Relaxed structures: Mo0.5W0.5Te2 on MoSeTe

In the stack, the two sheets are strained by up to about 3% to share a cell.

The stack (Mo19Se13Te37W6), relaxed in r2SCAN+rVV10:
75
Lattice="12.3089 0 0 -6.1545 10.6599 0 0 0 24.9717" pbc="T T F"
Se 7.101 0.274 6.996
Se 3.787 1.094 6.997
Se 0.473 1.913 6.996
Se 9.468 2.733 6.997
Se 6.155 3.553 6.998
Se 2.841 4.373 6.996
Se -0.473 5.193 6.996
Se 8.521 6.013 6.996
Se 5.208 6.833 6.997
Se 1.894 7.654 6.996
Se -1.421 8.473 6.996
Se -4.735 9.294 6.996
Se 4.261 10.113 6.996
Mo 0 0 8.607
Mo 8.994 0.819 8.606
Mo 5.681 1.641 8.607
Mo 2.368 2.461 8.606
Mo -0.946 3.279 8.605
Mo 8.049 4.099 8.606
Mo 4.735 4.921 8.606
Mo 1.421 5.74 8.603
Mo -1.894 6.559 8.604
Mo 7.102 7.38 8.607
Mo 3.787 8.201 8.605
Mo 0.472 9.02 8.605
Mo -2.841 9.84 8.606
Te 7.098 0.274 10.465
Te 3.788 1.095 10.465
Te 0.476 1.914 10.462
Te 9.47 2.731 10.465
Te 6.156 3.554 10.467
Te 2.843 4.377 10.46
Te -0.472 5.192 10.456
Te 8.522 6.009 10.463
Te 5.207 6.835 10.464
Te 1.89 7.655 10.458
Te -1.423 8.471 10.461
Te -4.734 9.292 10.465
Te 4.259 10.114 10.464
Te 2.361 0.17 14.38
Te 8.516 0.171 14.379
Te -0.718 1.948 14.378
Te 5.441 1.946 14.375
Te 2.359 3.72 14.384
Te 8.512 3.725 14.379
Te -0.716 5.502 14.384
Te 5.44 5.496 14.377
Te -3.794 7.279 14.381
Te 2.363 7.274 14.386
Te -0.711 9.056 14.38
Te 5.441 9.052 14.377
Mo 0.306 0.17 16.173
Mo 6.461 0.171 16.175
W 3.392 1.945 16.174
W 9.546 1.947 16.174
Mo 0.305 3.723 16.175
Mo 6.46 3.723 16.174
W -2.764 5.501 16.175
W 3.392 5.499 16.175
Mo 0.307 7.277 16.176
Mo 6.46 7.276 16.173
W -2.762 9.054 16.173
W 3.393 9.054 16.174
Te 2.36 0.17 17.966
Te 8.515 0.17 17.966
Te -0.715 1.947 17.969
Te 5.44 1.947 17.969
Te 2.36 3.723 17.966
Te 8.515 3.723 17.966
Te -0.715 5.5 17.97
Te 5.44 5.5 17.969
Te -3.794 7.277 17.966
Te 2.36 7.277 17.967
Te -0.715 9.053 17.969
Te 5.44 9.053 17.969
